Relaxed structures from a DFT study of Ru substituting for Si at the Σ11 (113)[1-10] symmetric tilt grain boundary in fluorite CoSi2

They can include metastable forms and reference structures, such as a clean host or a free molecule. Learned potentials proposed many of the starting structures, and made any amorphous part.

A slab (Co60RuSi119, net moment 2.6 μB), relaxed in r2SCAN with the first 26 atoms held:
180
Lattice="9.3966 6.233 0 -5.638 6.233 0 0 0 36.9" pbc="T T F"
Si 1.898 6.158 16.86
Si 3.777 12.391 16.86
Si -1.894 6.297 16.988
Si 5.623 6.297 16.988
Co -0.006 2.196 17.152
Co 1.874 8.429 17.152
Si -3.769 4.502 17.34
Si 3.748 4.502 17.34
Si -0.004 4.662 17.339
Si 1.875 10.895 17.339
Co -3.834 6.801 18.39
Co 3.683 6.801 18.39
Co 0.057 6.857 18.439
Co 7.574 6.857 18.439
Si -1.757 2.994 18.504
Si 1.75 2.966 18.503
Si 0.123 9.226 18.504
Si 3.63 9.199 18.503
Si -3.775 4.689 19.567
Si 3.742 4.689 19.567
Si 0.009 4.753 19.599
Si 1.889 10.986 19.599
Si -1.894 6.41 19.857
Si 5.624 6.41 19.857
Si 0.006 0.122 19.954
Si 1.886 6.355 19.954
Si -0.025 3.231 6.482
Co -0.001 5.491 6.834
Co 7.57 5.631 6.807
Si 0 7.747 7.114
Si 7.609 7.931 7.223
Si 1.741 1.699 7.277
Si 3.73 7.86 7.35
Ru 5.662 3.893 7.541
Si 5.626 6.227 7.939
Si -1.796 6.141 7.997
Si -5.554 6.207 7.986
Si 1.831 6.153 7.958
Co -1.926 8.369 8.28
Co 1.871 8.403 8.339
Co 5.627 8.417 8.299
Co -0.02 2.193 8.627
Si 3.647 4.417 8.64
Si -3.768 4.412 8.738
Si 0.001 4.421 8.797
Si 1.991 10.645 8.758
Si -1.943 2.737 9.626
Si 1.914 2.733 9.637
Si -0.053 8.921 9.628
Si 3.764 8.963 9.605
Co -1.916 5.016 9.938
Co 1.917 5.025 9.944
Co 5.619 4.999 9.906
Co 3.777 11.23 9.965
Si -1.902 7.284 10.351
Si 1.882 7.288 10.351
Si 5.625 7.274 10.354
Si -0.006 0.994 10.483
Si -0.003 5.573 11.127
Si 7.488 5.569 11.129
Si -3.758 5.571 11.187
Si 3.784 5.575 11.163
Co 1.899 1.592 11.631
Co -0.007 7.822 11.579
Co 3.756 7.827 11.59
Co 7.474 7.817 11.614
Si -1.896 3.872 11.973
Si 1.887 3.88 11.967
Si 5.629 3.888 11.951
Si 3.764 10.105 11.975
Si -0.013 2.162 12.804
Si -1.868 8.397 12.822
Si 1.871 8.393 12.793
Si 5.619 8.393 12.827
Co -0.004 4.469 13.116
Co 1.872 10.702 13.121
Co -3.763 4.449 13.182
Co 3.76 4.456 13.169
Si -3.762 6.712 13.628
Si 0.004 6.719 13.601
Si 3.746 6.72 13.604
Si 7.516 6.715 13.624
Si -1.875 5.029 14.349
Si 1.87 5.029 14.338
Si 5.64 5.027 14.348
Si 3.744 11.26 14.345
Co -0.005 1.047 14.879
Co -1.873 7.266 14.881
Co 1.871 7.28 14.874
Co 5.632 7.261 14.883
Si 3.764 3.316 15.132
Si -0.01 3.357 15.062
Si 5.638 9.545 15.138
Si 1.869 9.587 15.06
Si 1.949 1.595 16.059
Si -0.08 7.848 16.079
Si 3.821 7.827 16.056
Si 7.433 7.85 16.075
Co -1.856 3.929 16.398
Co 1.846 3.879 16.379
Co 5.66 3.929 16.4
Co 3.724 10.112 16.384
Co 1.869 4.016 20.518
Co -1.876 4.078 20.499
Co 5.641 4.078 20.499
Co 3.748 10.249 20.518
Si 1.879 1.738 20.76
Si -0.006 8 20.758
Si 3.758 7.971 20.759
Si 7.511 8 20.758
Si -0.013 3.453 21.746
Si 3.764 3.459 21.744
Si 1.867 9.687 21.745
Si 5.643 9.692 21.745
Co -0.004 1.181 21.949
Co -1.882 7.415 21.931
Co 1.876 7.414 21.949
Co 5.636 7.415 21.93
Si -1.887 5.171 22.521
Si 1.877 5.164 22.509
Si 5.63 5.171 22.52
Si 3.756 11.397 22.509
Si -3.758 6.849 23.203
Si 3.76 6.849 23.203
Si -0.006 6.861 23.22
Si 7.511 6.861 23.22
Co -3.765 4.594 23.724
Co -0.001 4.602 23.704
Co 3.753 4.593 23.724
Co 1.878 10.835 23.704
Si -0.01 2.302 24.013
Si -1.891 8.521 24.03
Si 1.87 8.535 24.013
Si 5.626 8.521 24.03
Si -1.874 4.027 24.89
Si 1.869 4.009 24.887
Si 5.643 4.027 24.889
Si 3.748 10.242 24.887
Co 1.843 1.705 25.224
Co 3.723 7.938 25.224
Co 0.012 7.976 25.238
Co 7.529 7.976 25.238
Si -3.77 5.705 25.711
Si 0.033 5.728 25.676
Si 3.747 5.705 25.711
Si 7.55 5.728 25.675
Si -1.886 7.407 26.418
Si 5.631 7.407 26.418
Si -0.024 1.167 26.505
Si 1.856 7.4 26.505
Co 1.842 5.126 26.946
Co -1.815 5.177 26.904
Co 5.702 5.177 26.904
Co 3.721 11.359 26.946
Si 1.808 2.824 27.175
Si -1.876 2.875 27.232
Si 0.004 9.108 27.232
Si 3.688 9.057 27.175
Si -3.681 4.612 28.012
Si 3.836 4.612 28.012
Si -0.068 4.551 28.167
Si 1.812 10.784 28.167
Co -1.944 8.599 28.337
Co 5.573 8.599 28.337
Co -0.043 2.299 28.575
Co 1.837 8.532 28.575
Si 0.011 0.06 28.933
Si -1.862 6.331 28.938
Si 1.89 6.294 28.933
Si 5.656 6.331 28.938
Co 1.913 3.967 29.229
Co 3.792 10.2 29.23
Si 1.911 1.695 29.65
Si 3.791 7.928 29.65
Si -0.124 8.047 29.569
Si 7.393 8.046 29.569
Co -3.761 5.687 29.964
Co 3.756 5.687 29.964
Si 3.923 3.505 30.415
Si 5.802 9.738 30.415

A slab (Co60RuSi119, net moment 2.1 μB), relaxed in r2SCAN with the first 26 atoms held:
180
Lattice="9.3966 6.233 0 -5.638 6.233 0 0 0 36.9" pbc="T T F"
Si 1.898 6.158 16.86
Si 3.777 12.391 16.86
Si -1.894 6.297 16.988
Si 5.623 6.297 16.988
Co -0.006 2.196 17.152
Co 1.874 8.429 17.152
Si -3.769 4.502 17.34
Si 3.748 4.502 17.34
Si -0.004 4.662 17.339
Si 1.875 10.895 17.339
Co -3.834 6.801 18.39
Co 3.683 6.801 18.39
Co 0.057 6.857 18.439
Co 7.574 6.857 18.439
Si -1.757 2.994 18.504
Si 1.75 2.966 18.503
Si 0.123 9.226 18.504
Si 3.63 9.199 18.503
Si -3.775 4.689 19.567
Si 3.742 4.689 19.567
Si 0.009 4.753 19.599
Si 1.889 10.986 19.599
Si -1.894 6.41 19.857
Si 5.624 6.41 19.857
Si 0.006 0.122 19.954
Si 1.886 6.355 19.954
Si -0.046 3.308 6.502
Si 1.834 9.541 6.503
Co 0.043 5.592 6.836
Co 7.56 5.592 6.836
Si 0.108 7.9 7.226
Si 7.625 7.9 7.226
Si 1.734 1.738 7.258
Si 3.613 7.971 7.258
Si -1.783 6.137 7.972
Si 5.734 6.137 7.972
Si -5.604 6.227 7.971
Si 1.913 6.228 7.971
Co -1.922 8.365 8.243
Co 5.595 8.365 8.243
Co -0.018 2.237 8.614
Co 1.861 8.47 8.615
Si -3.781 4.382 8.698
Si 3.736 4.382 8.699
Si 0.026 4.477 8.771
Si 1.906 10.711 8.771
Si -1.976 2.723 9.588
Si 1.93 2.734 9.623
Si -0.096 8.955 9.588
Si 3.81 8.967 9.623
Co -1.923 5.003 9.905
Co 1.917 5.003 9.946
Co 5.594 5.003 9.905
Co 3.797 11.237 9.946
Si -1.897 7.275 10.334
Si 5.621 7.275 10.334
Si -0.006 0.996 10.457
Si 1.873 7.228 10.457
Si -0.017 5.571 11.12
Si 7.501 5.571 11.12
Si -3.75 5.572 11.176
Si 3.767 5.572 11.176
Co 1.9 1.593 11.616
Co -0.039 7.818 11.599
Co 3.779 7.826 11.616
Co 7.478 7.818 11.598
Si -1.896 3.873 11.955
Si 1.89 3.88 11.966
Si 5.621 3.873 11.955
Si 3.769 10.113 11.966
Si -0.014 2.16 12.794
Si -1.883 8.397 12.834
Si 1.866 8.393 12.794
Si 5.634 8.397 12.834
Co -0.008 4.467 13.11
Co 1.871 10.7 13.11
Co -3.758 4.452 13.177
Co 3.759 4.453 13.177
Si -3.767 6.714 13.621
Si 0 6.715 13.614
Si 3.751 6.714 13.621
Si 7.517 6.715 13.613
Si -1.875 5.024 14.346
Si 1.865 5.026 14.338
Si 5.642 5.024 14.346
Si 3.744 11.259 14.338
Co -0.007 1.048 14.874
Co -1.88 7.261 14.885
Co 1.873 7.281 14.874
Co 5.638 7.261 14.885
Si 3.762 3.315 15.135
Si -0.011 3.357 15.059
Si 5.642 9.548 15.135
Si 1.868 9.591 15.059
Si 1.946 1.596 16.057
Si 3.825 7.828 16.057
Si -0.081 7.85 16.076
Si 7.436 7.85 16.076
Co -1.856 3.929 16.399
Co 1.845 3.88 16.38
Co 5.661 3.929 16.399
Co 3.724 10.113 16.38
Co 1.87 4.015 20.516
Co -1.876 4.076 20.495
Co 5.641 4.077 20.497
Co 3.746 10.248 20.517
Si 1.879 1.739 20.762
Si -0.008 7.999 20.757
Si 3.755 7.971 20.765
Si 7.513 7.999 20.759
Si -0.011 3.447 21.741
Si 3.766 3.46 21.747
Si 5.643 9.685 21.734
Si 1.864 9.688 21.753
Co -1.882 7.416 21.937
Co 5.638 7.409 21.93
Co -0.001 1.177 21.955
Co 1.869 7.413 21.957
Si -1.889 5.172 22.51
Si 1.883 5.162 22.507
Si 5.631 5.167 22.52
Si 3.749 11.395 22.509
Si 3.759 6.849 23.201
Si -3.757 6.855 23.219
Si -0.009 6.863 23.229
Si 7.513 6.854 23.217
Co -3.769 4.591 23.705
Co 0.001 4.601 23.689
Co 3.76 4.595 23.725
Co 1.869 10.832 23.719
Si -0.003 2.299 24.022
Si -1.887 8.526 24.031
Si 1.867 8.535 24.023
Si 5.628 8.52 24.021
Si -1.878 4.004 24.854
Si 1.869 4.015 24.881
Si 5.637 4.038 24.929
Si 3.754 10.246 24.884
Co 1.863 1.728 25.249
Co 3.736 7.943 25.218
Co 7.522 7.958 25.233
Co 0.002 7.984 25.26
Si -3.774 5.716 25.675
Si 0.016 5.723 25.654
Si 3.75 5.707 25.709
Si 7.516 5.72 25.697
Si 5.63 7.396 26.42
Si -0.012 1.19 26.495
Si -1.89 7.424 26.463
Si 1.874 7.4 26.49
Co -1.844 5.166 26.833
Co 1.828 5.117 26.918
Co 3.752 11.383 26.929
Co 5.656 5.169 26.959
Si 1.877 2.81 27.224
Si -1.881 2.873 27.219
Si 3.715 9.059 27.172
Si -0.01 8.995 27.278
Si -3.671 4.601 28.002
Si 3.716 4.679 28.054
Si 1.931 10.845 28.093
Si -0.122 4.595 28.154
Co 5.59 8.58 28.362
Co -1.909 8.562 28.507
Co 1.904 8.577 28.504
Co -0.037 2.327 28.553
Si -1.937 6.301 28.82
Si 0.031 0.092 28.928
Si 1.84 6.352 28.86
Si 5.609 6.394 29.059
Co 1.801 4.006 29.225
Co 3.839 10.225 29.234
Ru 5.626 4.044 29.313
Si 7.433 8.099 29.593
Si 1.864 1.717 29.686
Si 3.751 7.973 29.651
Co -3.749 5.707 29.982
Co 3.618 5.766 30.052
Si 5.839 9.767 30.415
Si 3.637 3.537 30.504

A slab (Co60RuSi119), relaxed in r2SCAN with the first 26 atoms held:
180
Lattice="9.3966 6.233 0 -5.638 6.233 0 0 0 36.9" pbc="T T F"
Si 1.898 6.158 16.86
Si 3.777 12.391 16.86
Si -1.894 6.297 16.988
Si 5.623 6.297 16.988
Co -0.006 2.196 17.152
Co 1.874 8.429 17.152
Si -3.769 4.502 17.34
Si 3.748 4.502 17.34
Si -0.004 4.662 17.339
Si 1.875 10.895 17.339
Co -3.834 6.801 18.39
Co 3.683 6.801 18.39
Co 0.057 6.857 18.439
Co 7.574 6.857 18.439
Si -1.757 2.994 18.504
Si 1.75 2.966 18.503
Si 0.123 9.226 18.504
Si 3.63 9.199 18.503
Si -3.775 4.689 19.567
Si 3.742 4.689 19.567
Si 0.009 4.753 19.599
Si 1.889 10.986 19.599
Si -1.894 6.41 19.857
Si 5.624 6.41 19.857
Si 0.006 0.122 19.954
Si 1.886 6.355 19.954
Si 1.788 9.513 6.489
Si -0.438 3.457 6.563
Co 7.419 5.529 6.8
Co 0.047 5.578 6.813
Si 7.507 7.841 7.167
Si 0.073 7.899 7.253
Si 3.623 7.991 7.261
Si -1.739 6.166 7.866
Si 1.925 6.202 7.918
Si 9.192 6.19 7.912
Si 5.615 6.081 7.983
Co 5.585 8.339 8.258
Co 0.012 2.21 8.399
Co -1.861 8.416 8.398
Co 1.865 8.446 8.586
Si 3.773 4.446 8.735
Si -3.769 4.259 8.772
Si 0.019 4.491 8.794
Si 1.877 10.686 8.788
Ru -3.771 6.624 8.975
Si -1.9 2.721 9.532
Si 1.891 2.843 9.514
Si -0.05 8.984 9.621
Si 3.775 8.979 9.633
Co 1.908 5.06 9.945
Co -1.894 5.01 9.953
Co 5.618 5.019 9.979
Co 3.765 11.263 9.971
Si 5.625 7.289 10.334
Si -0.098 1.042 10.443
Si -1.786 7.284 10.418
Si 1.876 7.269 10.464
Si 0.003 5.577 11.141
Si -3.759 5.521 11.226
Si 3.761 5.581 11.188
Si 7.499 5.576 11.152
Co 1.877 1.567 11.502
Co 0.004 7.834 11.642
Co 3.783 7.834 11.624
Co 7.476 7.854 11.581
Si 1.888 3.864 11.931
Si -1.881 3.883 11.965
Si 5.628 3.874 11.989
Si 3.756 10.112 11.978
Si 0.001 2.164 12.775
Si -1.903 8.392 12.804
Si 1.889 8.401 12.82
Si 5.637 8.396 12.831
Co 0.012 4.454 13.117
Co 1.875 10.707 13.137
Co -3.76 4.44 13.198
Co 3.743 4.436 13.176
Si -3.766 6.721 13.583
Si 0.008 6.707 13.63
Si 3.753 6.706 13.623
Si 7.517 6.729 13.601
Si -1.866 5.021 14.344
Si 1.869 5.024 14.346
Si 5.633 5.023 14.351
Si 3.746 11.265 14.351
Co 0.009 1.054 14.857
Co -1.892 7.262 14.865
Co 1.877 7.275 14.883
Co 5.64 7.259 14.883
Si 3.759 3.31 15.137
Si -0.006 3.356 15.064
Si 1.868 9.588 15.073
Si 5.643 9.537 15.15
Si 1.946 1.593 16.06
Si -0.086 7.847 16.07
Si 3.827 7.826 16.061
Si 7.443 7.849 16.066
Co -1.856 3.93 16.398
Co 1.847 3.877 16.385
Co 5.659 3.926 16.401
Co 3.726 10.112 16.384
Co 1.869 4.016 20.518
Co -1.877 4.078 20.499
Co 5.641 4.079 20.499
Co 3.748 10.249 20.518
Si 1.878 1.738 20.759
Si -0.006 8 20.758
Si 3.757 7.971 20.759
Si 7.511 7.999 20.758
Si -0.013 3.453 21.745
Si 3.764 3.459 21.745
Si 1.866 9.686 21.746
Si 5.643 9.692 21.745
Co -0.004 1.18 21.95
Co -1.882 7.415 21.93
Co 1.875 7.413 21.95
Co 5.636 7.415 21.93
Si -1.888 5.171 22.521
Si 1.877 5.164 22.509
Si 5.63 5.171 22.521
Si 3.756 11.397 22.509
Si -3.758 6.849 23.203
Si 3.759 6.849 23.204
Si -0.007 6.862 23.221
Si 7.51 6.862 23.221
Co -3.765 4.594 23.724
Co -0.002 4.601 23.703
Co 3.752 4.594 23.724
Co 1.878 10.835 23.704
Si -0.01 2.302 24.013
Si -1.891 8.522 24.029
Si 1.869 8.535 24.013
Si 5.626 8.521 24.029
Si -1.874 4.028 24.89
Si 1.869 4.01 24.886
Si 5.643 4.028 24.89
Si 3.748 10.243 24.887
Co 1.844 1.705 25.225
Co 3.723 7.938 25.225
Co 0.012 7.976 25.238
Co 7.529 7.976 25.238
Si -3.77 5.705 25.711
Si 0.033 5.729 25.674
Si 3.747 5.706 25.711
Si 7.55 5.729 25.675
Si -1.886 7.408 26.418
Si 5.631 7.408 26.418
Si -0.024 1.167 26.504
Si 1.855 7.4 26.505
Co 1.841 5.126 26.945
Co -1.815 5.177 26.904
Co 5.702 5.177 26.904
Co 3.721 11.359 26.945
Si 1.808 2.824 27.176
Si -1.876 2.875 27.232
Si 0.004 9.108 27.232
Si 3.687 9.057 27.177
Si -3.681 4.614 28.015
Si 3.836 4.614 28.015
Si -0.068 4.55 28.167
Si 1.812 10.783 28.167
Co -1.944 8.599 28.337
Co 5.573 8.599 28.337
Co -0.043 2.297 28.575
Co 1.836 8.53 28.575
Si 0.012 0.06 28.933
Si -1.862 6.332 28.939
Si 1.891 6.293 28.933
Si 5.655 6.332 28.939
Co 1.912 3.968 29.231
Co 3.792 10.201 29.231
Si -0.123 8.045 29.567
Si 7.394 8.045 29.567
Si 1.912 1.696 29.654
Si 3.791 7.929 29.654
Co -3.76 5.688 29.97
Co 3.757 5.688 29.969
Si 3.923 3.504 30.416
Si 5.802 9.737 30.416

A slab (Co60RuSi119, net moment 0.1 μB), relaxed in r2SCAN with the first 26 atoms held:
180
Lattice="9.3966 6.233 0 -5.638 6.233 0 0 0 36.9" pbc="T T F"
Si 1.898 6.158 16.86
Si 3.777 12.391 16.86
Si -1.894 6.297 16.988
Si 5.623 6.297 16.988
Co -0.006 2.196 17.152
Co 1.874 8.429 17.152
Si -3.769 4.502 17.34
Si 3.748 4.502 17.34
Si -0.004 4.662 17.339
Si 1.875 10.895 17.339
Co -3.834 6.801 18.39
Co 3.683 6.801 18.39
Co 0.057 6.857 18.439
Co 7.574 6.857 18.439
Si -1.757 2.994 18.504
Si 1.75 2.966 18.503
Si 0.123 9.226 18.504
Si 3.63 9.199 18.503
Si -3.775 4.689 19.567
Si 3.742 4.689 19.567
Si 0.009 4.753 19.599
Si 1.889 10.986 19.599
Si -1.894 6.41 19.857
Si 5.624 6.41 19.857
Si 0.006 0.122 19.954
Si 1.886 6.355 19.954
Si -0.046 3.308 6.502
Si 1.834 9.541 6.502
Co 0.043 5.592 6.836
Co 7.56 5.592 6.836
Si 0.108 7.9 7.226
Si 7.625 7.9 7.226
Si 1.734 1.738 7.258
Si 3.613 7.971 7.258
Si -1.783 6.137 7.972
Si 5.734 6.137 7.972
Si -5.604 6.227 7.971
Si 1.913 6.227 7.971
Co -1.922 8.365 8.243
Co 5.595 8.365 8.243
Co -0.018 2.237 8.614
Co 1.861 8.47 8.615
Si -3.781 4.382 8.698
Si 3.736 4.382 8.699
Si 0.026 4.477 8.771
Si 1.906 10.71 8.771
Si -1.976 2.722 9.588
Si 1.93 2.734 9.623
Si -0.096 8.955 9.588
Si 3.81 8.967 9.623
Co -1.923 5.003 9.905
Co 1.917 5.003 9.946
Co 5.594 5.003 9.905
Co 3.797 11.236 9.946
Si -1.897 7.275 10.334
Si 5.621 7.275 10.334
Si -0.006 0.996 10.456
Si 1.873 7.228 10.457
Si -0.017 5.571 11.12
Si 7.501 5.571 11.12
Si -3.75 5.572 11.176
Si 3.768 5.572 11.176
Co 1.9 1.593 11.616
Co -0.039 7.818 11.599
Co 3.779 7.826 11.616
Co 7.478 7.818 11.598
Si -1.896 3.873 11.955
Si 1.89 3.88 11.966
Si 5.621 3.873 11.955
Si 3.769 10.113 11.966
Si -0.014 2.16 12.794
Si -1.883 8.397 12.834
Si 1.866 8.393 12.794
Si 5.634 8.397 12.834
Co -0.008 4.467 13.11
Co 1.871 10.7 13.11
Co -3.758 4.452 13.176
Co 3.759 4.453 13.177
Si -3.767 6.714 13.621
Si 0 6.715 13.614
Si 3.751 6.714 13.621
Si 7.517 6.715 13.613
Si -1.875 5.024 14.346
Si 1.865 5.026 14.338
Si 5.642 5.024 14.346
Si 3.744 11.259 14.338
Co -0.007 1.048 14.874
Co -1.88 7.261 14.885
Co 1.873 7.281 14.874
Co 5.638 7.261 14.885
Si 3.762 3.315 15.135
Si -0.011 3.357 15.059
Si 5.642 9.548 15.135
Si 1.868 9.591 15.059
Si 1.946 1.596 16.057
Si 3.825 7.828 16.057
Si -0.081 7.85 16.076
Si 7.436 7.85 16.076
Co -1.856 3.929 16.399
Co 1.845 3.88 16.38
Co 5.661 3.929 16.399
Co 3.724 10.113 16.38
Co 1.87 4.015 20.516
Co -1.876 4.076 20.495
Co 5.641 4.077 20.497
Co 3.746 10.248 20.517
Si 1.879 1.739 20.762
Si -0.009 7.999 20.757
Si 3.755 7.971 20.765
Si 7.513 7.999 20.759
Si -0.011 3.447 21.741
Si 3.766 3.46 21.747
Si 5.643 9.685 21.734
Si 1.864 9.688 21.752
Co -1.882 7.416 21.937
Co 5.638 7.409 21.93
Co -0.001 1.177 21.955
Co 1.869 7.413 21.957
Si -1.889 5.172 22.51
Si 1.883 5.162 22.507
Si 5.631 5.167 22.52
Si 3.749 11.395 22.509
Si 3.759 6.849 23.201
Si -3.757 6.855 23.219
Si -0.009 6.863 23.229
Si 7.513 6.855 23.217
Co -3.768 4.591 23.705
Co 0.001 4.601 23.689
Co 3.759 4.595 23.725
Co 1.869 10.832 23.719
Si -0.004 2.299 24.022
Si -1.886 8.526 24.031
Si 1.868 8.535 24.023
Si 5.628 8.521 24.02
Si -1.878 4.005 24.855
Si 1.869 4.015 24.882
Si 5.637 4.038 24.929
Si 3.754 10.246 24.883
Co 1.862 1.728 25.248
Co 3.736 7.943 25.218
Co 7.521 7.959 25.232
Co 0.003 7.984 25.261
Si -3.775 5.717 25.676
Si 0.016 5.723 25.655
Si 3.75 5.708 25.708
Si 7.516 5.721 25.696
Si 5.63 7.396 26.42
Si -0.013 1.189 26.495
Si -1.891 7.425 26.462
Si 1.874 7.4 26.491
Co -1.845 5.168 26.835
Co 1.83 5.116 26.92
Co 3.752 11.382 26.927
Co 5.656 5.17 26.958
Si 1.876 2.808 27.224
Si -1.882 2.873 27.219
Si 3.714 9.058 27.172
Si -0.011 8.996 27.276
Si -3.672 4.6 28.003
Si 3.717 4.678 28.054
Si 1.93 10.845 28.09
Si -0.122 4.592 28.153
Co 5.589 8.579 28.362
Co -1.909 8.561 28.506
Co 1.901 8.578 28.507
Co -0.037 2.325 28.552
Si -1.941 6.302 28.821
Si 0.033 0.09 28.926
Si 1.845 6.352 28.86
Si 5.609 6.394 29.058
Co 1.801 4.005 29.227
Co 3.834 10.222 29.236
Ru 5.628 4.044 29.314
Si 7.433 8.098 29.592
Si 1.864 1.716 29.687
Si 3.751 7.968 29.653
Co -3.75 5.706 29.984
Co 3.621 5.761 30.055
Si 5.838 9.766 30.419
Si 3.641 3.531 30.504
